Relaxed structures: P-3m1 ZrSe2(0001) on Pmc21 InGaN2(010) [wurtzite (10-10)]

3 cells of ZrSe2(0001) on 2 of InGaN2(010), with [01-10] along [10-1]; the film is strained by +1.6% and −4.3% in the plane and +2.5% along its normal. The learned potential PET-MAD placed the film on the substrate, for up to three pairs of terminations. DFT then relaxed up to 6 Å on each side of the interface, with the rest of the substrate held and the rest of the film rigid, and the same atoms of each slab alone.

The interface (16 Ga, 16 In, 32 N, 24 Se and 12 Zr atoms), relaxed in r2SCAN+rVV10:
100
Lattice="3.3411 5.4497 0 -3.3411 5.4497 0 0 0 60.48" pbc="T T F"
N 0.001 3.218 7.366
N 0.001 8.668 7.366
In -0.001 5.247 7.592
In -0.001 10.697 7.592
Ga -1.669 8.164 8.204
Ga 1.672 8.164 8.204
N -1.672 6.226 8.406
N 1.67 6.226 8.406
N -1.671 3.503 10.058
N 1.67 3.503 10.058
Ga -1.67 5.433 10.229
Ga 1.671 5.433 10.229
N 0 0.567 11.082
In 0 2.741 11.127
N 0 6.016 11.082
In 0 8.19 11.127
N 0 3.278 13.229
In 0 5.449 13.163
N 0 8.728 13.229
In 0 10.898 13.163
Ga -1.671 8.167 14.138
Ga 1.671 8.167 14.138
N -1.671 6.223 14.237
N 1.671 6.223 14.237
N -1.671 3.499 15.915
N 1.671 3.499 15.915
Ga -1.671 5.442 16.013
Ga 1.671 5.442 16.013
N 0 0.553 16.922
N 0 6.003 16.922
In 0 2.724 16.988
In 0 8.173 16.988
In 0 5.449 19.012
In 0 10.898 19.012
N 0 3.278 19.078
N 0 8.728 19.078
Ga -1.671 8.167 19.987
Ga 1.671 8.167 19.987
N -1.671 6.223 20.085
N 1.671 6.223 20.085
N -1.671 3.499 21.763
N 1.671 3.499 21.763
Ga -1.671 5.442 21.862
Ga 1.671 5.442 21.862
N 0 0.553 22.771
In 0 2.724 22.837
N 0 6.003 22.771
In 0 8.173 22.837
In -0.002 0.016 24.871
N -0.005 3.279 24.929
In 0.002 5.45 24.856
N -0.004 8.744 24.931
Ga -1.67 8.163 25.808
Ga 1.66 8.162 25.811
N -1.659 6.229 25.913
N 1.658 6.228 25.924
N -1.652 3.513 27.616
N 1.636 3.514 27.611
Ga -1.653 5.46 27.734
Ga 1.663 5.46 27.752
N 0.014 0.48 28.523
In -0.006 2.548 28.506
N 0 6.079 28.56
In -0.009 8.185 28.596
Se -0.459 5.681 31.221
Se -0.447 9.306 31.196
Se -0.46 2.071 31.272
Zr 1.683 5.675 32.82
Zr -1.556 7.453 32.849
Zr -1.561 3.914 32.874
Se 0.618 3.845 34.431
Se -2.813 5.684 34.406
Se 0.606 7.513 34.423
Se -0.591 2.048 37.447
Se -0.591 5.681 37.447
Se -0.591 9.314 37.447
Zr -1.729 3.865 39.04
Zr 1.612 5.681 39.04
Zr -1.729 7.498 39.04
Se 0.474 3.865 40.633
Se -2.867 5.681 40.633
Se 0.474 7.498 40.633
Se -0.591 2.048 43.791
Se -0.591 5.681 43.791
Se -0.591 9.314 43.791
Zr -1.729 3.865 45.384
Zr 1.612 5.681 45.384
Zr -1.729 7.498 45.384
Se 0.474 3.865 46.977
Se -2.867 5.681 46.977
Se 0.474 7.498 46.977
Se -0.691 2.07 49.979
Se -0.691 5.703 49.979
Se -0.691 9.336 49.979
Zr -1.838 3.877 51.559
Zr 1.503 5.693 51.559
Zr -1.839 7.51 51.559
Se 0.361 3.883 53.146
Se -2.98 5.7 53.146
Se 0.361 7.517 53.146

The strained slab of P-3m1 ZrSe2(0001) alone (24 Se and 12 Zr atoms), relaxed in r2SCAN+rVV10:
36
Lattice="3.3411 5.4497 0 -3.3411 5.4497 0 0 0 35.84" pbc="T T F"
Se -0.47 2.053 6.984
Se -0.47 5.686 6.984
Se -0.47 9.318 6.984
Zr -1.61 3.862 8.572
Zr 1.733 5.678 8.571
Zr -1.61 7.495 8.572
Se 0.585 3.87 10.153
Se -2.756 5.686 10.154
Se 0.585 7.503 10.153
Se -0.573 2.048 13.157
Se -0.573 5.681 13.157
Se -0.573 9.314 13.157
Zr -1.71 3.865 14.75
Zr 1.631 5.682 14.75
Zr -1.71 7.498 14.75
Se 0.492 3.865 16.343
Se -2.849 5.682 16.343
Se 0.492 7.498 16.343
Se -0.573 2.048 19.501
Se -0.573 5.681 19.501
Se -0.573 9.314 19.501
Zr -1.71 3.865 21.094
Zr 1.631 5.682 21.094
Zr -1.71 7.498 21.094
Se 0.492 3.865 22.687
Se -2.849 5.682 22.687
Se 0.492 7.498 22.687
Se -0.672 2.07 25.689
Se -0.672 5.703 25.689
Se -0.672 9.336 25.689
Zr -1.82 3.877 27.268
Zr 1.521 5.694 27.268
Zr -1.82 7.51 27.268
Se 0.379 3.884 28.856
Se -2.962 5.7 28.856
Se 0.379 7.517 28.856

The interface (16 Ga, 16 In, 32 N, 24 Se and 12 Zr atoms), relaxed in r2SCAN+rVV10:
100
Lattice="3.3411 5.4497 0 -3.3411 5.4497 0 0 0 60.48" pbc="T T F"
N -1.671 3.511 7.257
N 1.67 3.511 7.257
Ga -1.673 5.277 7.623
Ga 1.668 5.277 7.623
N -0.003 0.595 8.206
In 0.001 2.744 8.204
N -0.003 6.044 8.206
In 0.001 8.194 8.204
N -0.002 3.261 10.368
In -0.003 5.421 10.358
N -0.002 8.711 10.368
In -0.003 10.87 10.358
Ga -1.671 2.728 11.27
Ga 1.67 2.728 11.27
N -1.673 6.23 11.38
N 1.668 6.23 11.38
N -1.671 3.499 13.059
N 1.671 3.499 13.059
Ga -1.671 5.442 13.158
Ga 1.671 5.442 13.158
N 0 0.553 14.067
In 0 2.724 14.133
N 0 6.003 14.067
In 0 8.173 14.133
N 0 3.278 16.222
In 0 5.449 16.156
N 0 8.728 16.222
In 0 10.898 16.156
Ga -1.671 8.167 17.131
Ga 1.671 8.167 17.131
N -1.671 6.223 17.23
N 1.671 6.223 17.23
N -1.671 3.499 18.908
N 1.671 3.499 18.908
Ga -1.671 5.442 19.006
Ga 1.671 5.442 19.006
N 0 0.553 19.915
N 0 6.003 19.915
In 0 2.724 19.981
In 0 8.173 19.981
In 0 5.449 22.005
In 0 10.898 22.005
N 0 3.278 22.071
N 0 8.728 22.071
Ga -1.671 8.167 22.98
Ga 1.671 8.167 22.98
N -1.671 6.223 23.078
N 1.671 6.223 23.078
N -1.668 3.505 24.765
N 1.672 3.497 24.764
Ga 1.674 5.447 24.849
Ga -1.668 5.454 24.862
N -0.007 0.549 25.744
N 0.014 6 25.739
In 0 2.704 25.807
In 0.004 8.156 25.807
In 0.042 5.465 27.869
In 3.326 5.465 27.879
N 0.022 3.324 27.951
N -0.014 8.774 27.953
Ga -1.667 8.003 28.593
N -1.654 6.194 28.748
Ga 1.674 8.143 28.666
N 1.682 6.31 28.845
Se -1.765 3.947 31.277
Se 1.568 5.806 31.372
Se -1.75 7.645 31.377
Zr -2.955 5.79 32.913
Zr 0.469 4.017 32.964
Zr 0.467 7.582 32.974
Se -0.688 2.179 34.529
Se -0.773 5.79 34.511
Se -0.685 9.421 34.541
Se -1.868 3.984 37.554
Se 1.473 5.801 37.554
Se -1.868 7.617 37.554
Zr 0.335 3.985 39.147
Zr -3.006 5.801 39.147
Zr 0.335 7.618 39.147
Se -0.803 2.168 40.741
Se -0.803 5.802 40.741
Se -0.803 9.435 40.741
Se -1.868 3.984 43.898
Se 1.473 5.801 43.898
Se -1.868 7.617 43.898
Zr 0.335 3.985 45.491
Zr -3.006 5.801 45.491
Zr 0.335 7.618 45.491
Se -0.803 2.168 47.085
Se -0.803 5.802 47.085
Se -0.803 9.435 47.085
Se -1.968 4.007 50.086
Se 1.373 5.823 50.086
Se -1.968 7.64 50.086
Zr 0.226 3.997 51.666
Zr -3.116 5.813 51.666
Zr 0.225 7.63 51.666
Se -0.916 2.187 53.254
Se 2.425 4.004 53.254
Se -0.916 5.82 53.254
